Relaxed structures: I41/amd TiO2(112) on P2/c GdTaO4(001)

1 cell of TiO2(112) on 1 of GdTaO4(001), with [1-10] along [100]; the film is strained by +0.0% and −4.0% in the plane and +2.7% along its normal. The learned potential PET-MAD placed the film on the substrate, for up to three pairs of terminations. DFT then relaxed up to 6 Å on each side of the interface, with the rest of the substrate held and the rest of the film rigid, and the same atoms of each slab alone.

The interface (7 Gd, 60 O, 7 Ta and 16 Ti atoms), relaxed in r2SCAN+rVV10:
90
Lattice="5.141 0 0 0 5.4617 0 0 0 50.4" pbc="T T F"
O 0.25 2.74 6.664
O 3.376 5.14 6.847
Ta 4.482 3.945 7.711
Gd 1.882 1.294 7.764
O 0.667 5.08 8.461
O 3.162 2.975 8.801
O 0.49 2.45 9.267
O 3.096 0.409 9.531
Gd 1.693 4.163 10.346
Ta 4.282 1.624 10.356
O 0.291 0.396 11.154
O 2.929 2.407 11.57
O 0.17 3.023 11.774
O 2.782 5.005 12.196
Gd 1.393 1.283 12.979
Ta 3.963 3.785 12.979
O 0.004 5.005 13.762
O 4.988 2.394 14.346
O 2.629 3.068 14.257
O 2.472 0.457 14.841
Ta 3.654 1.676 15.624
Gd 1.083 4.179 15.624
O 4.835 0.457 16.406
O 2.32 2.394 16.901
O 4.678 3.068 16.991
O 2.163 5.005 17.486
Gd 0.774 1.283 18.269
Ta 3.344 3.785 18.269
O 4.526 5.005 19.051
O 2.017 3.041 19.522
O 4.384 2.398 19.664
O 1.89 0.428 20.112
Ta 3.045 1.643 20.912
Gd 0.471 4.141 20.9
O 4.228 0.445 21.728
O 1.727 2.38 22.128
O 4.095 3.091 22.377
O 1.538 4.938 22.723
Gd 0.287 1.26 23.499
Ta 2.753 3.826 23.625
O 3.406 5.332 24.513
O 1.501 2.917 24.724
O 4.106 2.505 25.055
O 0.531 5.404 25.436
Ti 0.28 3.686 26.072
Ti 4.04 0.845 26.209
O 4.085 4.551 27.147
O 0.015 1.878 27.244
O 2.598 1.013 27.404
O 1.552 3.745 27.469
Ti 1.407 2.063 28.497
Ti 2.779 4.786 28.502
O 1.483 0.346 29.49
O 2.742 3.072 29.478
O 0.185 2.375 29.939
O 4.049 5.1 29.901
Ti 0.203 0.64 30.895
Ti 4.006 3.371 30.894
O 4.067 1.664 31.903
O 0.14 4.395 31.903
O 1.493 0.933 32.287
O 2.709 3.661 32.285
Ti 2.773 1.953 33.291
Ti 1.436 4.684 33.29
O 2.711 0.246 34.299
O 1.496 2.977 34.3
O 4.064 2.245 34.683
O 0.138 4.974 34.681
Ti 4.006 0.535 35.687
Ti 0.203 3.266 35.687
O 0.14 1.559 36.695
O 4.067 4.29 36.696
O 2.709 0.825 37.077
O 1.493 3.558 37.079
Ti 1.436 1.848 38.083
Ti 2.773 4.579 38.083
O 1.462 0.144 39.076
O 2.744 2.875 39.076
O 0.167 2.192 39.463
O 4.036 4.925 39.467
Ti 0.126 0.471 40.457
Ti 4.082 3.2 40.457
O 4.031 1.534 41.491
O 0.176 4.263 41.492
O 1.409 0.892 41.795
O 2.799 3.621 41.795
Ti 2.567 1.746 42.815
Ti 1.639 4.477 42.812
O 2.705 0.23 43.794
O 1.499 2.962 43.794

The strained slab of I41/amd TiO2(112) alone (32 O and 16 Ti atoms), relaxed in r2SCAN+rVV10:
48
Lattice="5.141 0 0 0 5.4617 0 0 0 32" pbc="T T F"
O 4.083 2.271 6.694
O 0.147 5.001 6.693
Ti 4.222 0.753 7.665
Ti 0.01 3.484 7.665
O 0.246 1.602 8.685
O 3.988 4.333 8.686
O 2.765 0.976 8.998
O 1.467 3.707 8.997
Ti 1.512 2.054 10.03
Ti 2.72 4.785 10.03
O 1.49 0.322 11.029
O 2.741 3.052 11.029
O 0.177 2.357 11.403
O 4.054 5.088 11.404
Ti 0.215 0.65 12.406
Ti 4.018 3.381 12.406
O 4.079 1.674 13.415
O 0.152 4.405 13.415
O 1.505 0.943 13.798
O 2.721 3.671 13.796
Ti 2.785 1.963 14.803
Ti 1.448 4.694 14.802
O 2.723 0.256 15.811
O 1.508 2.987 15.811
O 4.076 2.255 16.195
O 0.15 4.984 16.192
Ti 4.018 0.545 17.198
Ti 0.215 3.276 17.199
O 0.152 1.569 18.207
O 4.079 4.3 18.207
O 2.721 0.835 18.589
O 1.505 3.568 18.591
Ti 1.448 1.857 19.594
Ti 2.785 4.589 19.595
O 1.474 0.154 20.587
O 2.756 2.885 20.588
O 0.179 2.202 20.975
O 4.048 4.935 20.978
Ti 0.138 0.48 21.969
Ti 4.095 3.21 21.969
O 4.043 1.544 23.003
O 0.188 4.273 23.003
O 1.421 0.902 23.307
O 2.811 3.631 23.307
Ti 2.579 1.756 24.327
Ti 1.651 4.487 24.324
O 2.717 0.24 25.306
O 1.511 2.972 25.306
